Relaxed structures: Fm-3m Pt(111) on Fd-3m Si(111)

13 cells of Pt(111) on 7 of Si(111), with [4-1-3] along [2-31]; the film is strained by +1.3% and +1.3% in the plane and −1.5% along its normal. The learned potential PET-MAD placed the film on the substrate, for up to three pairs of terminations. DFT then relaxed up to 6 Å on each side of the interface, with the rest of the substrate held and the rest of the film rigid, and the same atoms of each slab alone.

The interface (H7Pt78Si112), relaxed in r2SCAN+rVV10:
197
Lattice="-1.9202 9.9774 0 -7.6806 -6.6516 0 0 0 50.4" pbc="T T F"
H -5.749 -3.32 6.527
H -7.669 0.006 6.527
H -3.829 0.006 6.527
H -9.589 3.332 6.527
H -5.749 3.332 6.527
H -1.909 3.332 6.527
H -3.829 6.657 6.527
Si -5.752 -3.322 8.021
Si -7.672 0.004 8.021
Si -3.832 0.004 8.021
Si -9.592 3.33 8.021
Si -5.752 3.33 8.021
Si -1.911 3.33 8.021
Si -3.832 6.655 8.021
Si -7.673 -2.215 8.777
Si -3.833 -2.215 8.777
Si -5.753 1.111 8.777
Si -1.913 1.111 8.777
Si -7.673 4.437 8.777
Si -3.833 4.437 8.777
Si -1.912 7.763 8.777
Si -7.671 -2.214 11.126
Si -3.831 -2.214 11.126
Si -5.751 1.112 11.126
Si -1.911 1.112 11.126
Si -7.671 4.438 11.126
Si -3.831 4.438 11.126
Si -1.911 7.764 11.126
Si -7.671 -4.431 11.905
Si -5.751 -1.106 11.905
Si -1.911 -1.106 11.905
Si -7.671 2.22 11.905
Si -3.831 2.22 11.905
Si -5.751 5.546 11.905
Si -1.91 5.546 11.905
Si -7.681 -4.434 14.252
Si -5.76 -1.109 14.252
Si -1.92 -1.109 14.252
Si -7.681 2.217 14.252
Si -3.84 2.217 14.252
Si -5.76 5.543 14.252
Si -1.92 5.543 14.252
Si -5.76 -3.326 15.036
Si -7.681 0 15.036
Si -3.84 0 15.036
Si 0 0 15.036
Si -5.76 3.326 15.036
Si -1.92 3.326 15.036
Si -3.84 6.652 15.036
Si -5.76 -3.326 17.388
Si -7.681 0 17.388
Si -3.84 0 17.388
Si 0 0 17.388
Si -5.76 3.326 17.388
Si -1.92 3.326 17.388
Si -3.84 6.652 17.388
Si -7.681 -2.217 18.172
Si -3.84 -2.217 18.172
Si -5.76 1.109 18.172
Si -1.92 1.109 18.172
Si -7.681 4.434 18.172
Si -3.84 4.434 18.172
Si -1.92 7.76 18.172
Si -7.681 -2.217 20.523
Si -3.84 -2.217 20.523
Si -5.76 1.109 20.523
Si -1.92 1.109 20.523
Si -7.681 4.434 20.523
Si -3.84 4.434 20.523
Si -1.92 7.76 20.523
Si -7.681 -4.434 21.307
Si -5.76 -1.109 21.307
Si -1.92 -1.109 21.307
Si -7.681 2.217 21.307
Si -3.84 2.217 21.307
Si -5.76 5.543 21.307
Si -1.92 5.543 21.307
Si -7.681 -4.434 23.659
Si -5.76 -1.109 23.659
Si -1.92 -1.109 23.659
Si -7.681 2.217 23.659
Si -3.84 2.217 23.659
Si -5.76 5.543 23.659
Si -1.92 5.543 23.659
Si -5.76 -3.326 24.443
Si -7.681 0 24.443
Si -3.84 0 24.443
Si 0 0 24.443
Si -5.76 3.326 24.443
Si -1.92 3.326 24.443
Si -3.84 6.652 24.443
Si -5.767 -3.325 26.822
Si -7.67 0.005 26.779
Si -3.848 0.012 26.8
Si -0.016 0.016 26.784
Si -5.758 3.325 26.8
Si -1.934 3.319 26.8
Si -3.852 6.635 26.781
Si -1.927 7.761 27.477
Si -7.709 -2.202 27.552
Si -3.824 -2.204 27.554
Si -5.769 1.116 27.595
Si -1.93 1.105 27.603
Si -7.686 4.411 27.565
Si -3.841 4.433 27.598
Si -1.922 7.766 29.814
Si -7.725 -2.158 29.916
Si -3.779 -2.193 29.918
Si -7.697 4.387 29.938
Si -5.726 1.111 29.99
Si -1.931 1.155 30.002
Si -3.861 4.419 29.995
Si -7.657 -4.385 30.618
Si -5.746 -1.135 30.608
Si -5.792 5.564 30.623
Si -1.813 -1.093 30.757
Si -7.732 2.125 30.757
Si -1.983 5.643 30.762
Si -3.845 2.229 30.903
Pt -1.925 7.788 32.487
Pt -1.209 0.39 32.589
Pt -6.778 0.878 32.604
Pt -3.565 5.462 32.61
Pt -2.878 -1.957 32.677
Pt -8.383 -1.469 32.688
Pt -7.968 3.507 32.656
Pt -5.63 -1.666 32.845
Pt -4.004 0.62 32.795
Pt -2.372 2.923 32.807
Pt -5.179 3.184 32.797
Pt -7.254 -3.994 32.853
Pt -6.345 5.743 32.853
Pt -8.14 1.798 34.927
Pt -2.089 6.203 34.935
Pt -3.229 8.733 34.926
Pt -7.399 -5.63 35.02
Pt -6.968 -0.71 35.029
Pt -4.854 6.438 35.03
Pt -5.773 -3.293 35.075
Pt -4.104 -0.999 35.057
Pt -2.487 1.309 35.053
Pt -5.335 1.553 35.053
Pt -0.905 3.657 35.065
Pt -3.709 3.899 35.056
Pt -6.538 4.097 35.057
Pt -2.637 -0.297 37.246
Pt -8.288 0.229 37.22
Pt -6.666 2.5 37.247
Pt -9.454 2.764 37.216
Pt -2.229 4.596 37.248
Pt -3.394 7.141 37.218
Pt -5.925 -4.908 37.267
Pt -4.279 -2.598 37.266
Pt -7.097 -2.324 37.267
Pt -5.463 -0.044 37.252
Pt -1.031 2.014 37.253
Pt -3.842 2.264 37.258
Pt -5.038 4.823 37.255
Pt -7.242 -3.946 39.448
Pt -2.811 -1.899 39.448
Pt -5.617 -1.643 39.448
Pt -8.423 -1.388 39.448
Pt -1.186 0.403 39.448
Pt -3.992 0.659 39.448
Pt -6.799 0.915 39.448
Pt -2.368 2.961 39.448
Pt -5.174 3.217 39.448
Pt -7.98 3.473 39.448
Pt -3.549 5.52 39.448
Pt -6.356 5.776 39.448
Pt -1.924 7.822 39.448
Pt -7.39 -5.564 41.661
Pt -5.765 -3.261 41.661
Pt -4.141 -0.959 41.661
Pt -6.947 -0.703 41.661
Pt -2.516 1.344 41.661
Pt -5.322 1.599 41.661
Pt -8.129 1.855 41.661
Pt -0.891 3.646 41.661
Pt -3.697 3.902 41.661
Pt -6.504 4.158 41.661
Pt -2.073 6.204 41.661
Pt -4.879 6.46 41.661
Pt -3.254 8.763 41.661
Pt -5.916 -4.877 43.913
Pt -4.291 -2.575 43.913
Pt -7.097 -2.319 43.913
Pt -2.666 -0.272 43.913
Pt -5.472 -0.016 43.913
Pt -8.279 0.239 43.913
Pt -1.041 2.03 43.913
Pt -3.848 2.286 43.913
Pt -6.654 2.542 43.913
Pt -9.46 2.798 43.913
Pt -2.223 4.588 43.913
Pt -5.029 4.844 43.913
Pt -3.405 7.147 43.913

The strained slab of Fm-3m Pt(111) alone (Pt78), relaxed in r2SCAN+rVV10:
78
Lattice="-1.9202 9.9774 0 -7.6806 -6.6516 0 0 0 25.6" pbc="T T F"
Pt -7.244 -3.941 7.258
Pt -2.813 -1.895 7.258
Pt -5.619 -1.638 7.258
Pt -8.425 -1.382 7.258
Pt -1.188 0.408 7.257
Pt -3.994 0.664 7.258
Pt -6.801 0.92 7.258
Pt -2.37 2.967 7.258
Pt -5.176 3.222 7.258
Pt -7.983 3.478 7.258
Pt -3.551 5.525 7.258
Pt -6.358 5.78 7.258
Pt -1.927 7.827 7.258
Pt -7.396 -5.57 9.508
Pt -5.772 -3.268 9.508
Pt -4.147 -0.966 9.508
Pt -6.954 -0.71 9.508
Pt -2.522 1.337 9.508
Pt -5.329 1.592 9.508
Pt -8.135 1.848 9.508
Pt -0.898 3.64 9.508
Pt -3.705 3.895 9.508
Pt -6.511 4.15 9.508
Pt -2.08 6.198 9.508
Pt -4.886 6.454 9.508
Pt -3.26 8.757 9.508
Pt -5.915 -4.9 11.709
Pt -4.29 -2.597 11.709
Pt -7.097 -2.342 11.709
Pt -2.666 -0.294 11.709
Pt -5.472 -0.039 11.709
Pt -8.279 0.217 11.709
Pt -1.041 2.008 11.709
Pt -3.847 2.264 11.709
Pt -6.654 2.519 11.709
Pt -9.46 2.775 11.709
Pt -2.223 4.566 11.709
Pt -5.029 4.822 11.709
Pt -3.404 7.125 11.709
Pt -7.24 -3.964 13.907
Pt -2.809 -1.917 13.907
Pt -5.616 -1.661 13.907
Pt -8.422 -1.406 13.907
Pt -1.184 0.385 13.907
Pt -3.991 0.641 13.907
Pt -6.797 0.897 13.907
Pt -2.366 2.943 13.907
Pt -5.173 3.199 13.907
Pt -7.979 3.455 13.907
Pt -3.548 5.502 13.907
Pt -6.354 5.758 13.907
Pt -1.923 7.804 13.907
Pt -7.389 -5.582 16.12
Pt -5.764 -3.279 16.12
Pt -4.139 -0.977 16.12
Pt -6.946 -0.721 16.12
Pt -2.514 1.325 16.12
Pt -5.321 1.581 16.12
Pt -8.127 1.837 16.12
Pt -0.89 3.628 16.12
Pt -3.696 3.884 16.12
Pt -6.503 4.14 16.12
Pt -2.071 6.186 16.12
Pt -4.878 6.442 16.12
Pt -3.253 8.745 16.12
Pt -5.914 -4.895 18.372
Pt -4.29 -2.593 18.372
Pt -7.096 -2.337 18.372
Pt -2.665 -0.29 18.372
Pt -5.471 -0.034 18.372
Pt -8.278 0.221 18.372
Pt -1.04 2.012 18.372
Pt -3.846 2.268 18.372
Pt -6.653 2.524 18.372
Pt -9.459 2.78 18.372
Pt -2.222 4.57 18.372
Pt -5.028 4.826 18.372
Pt -3.403 7.129 18.372
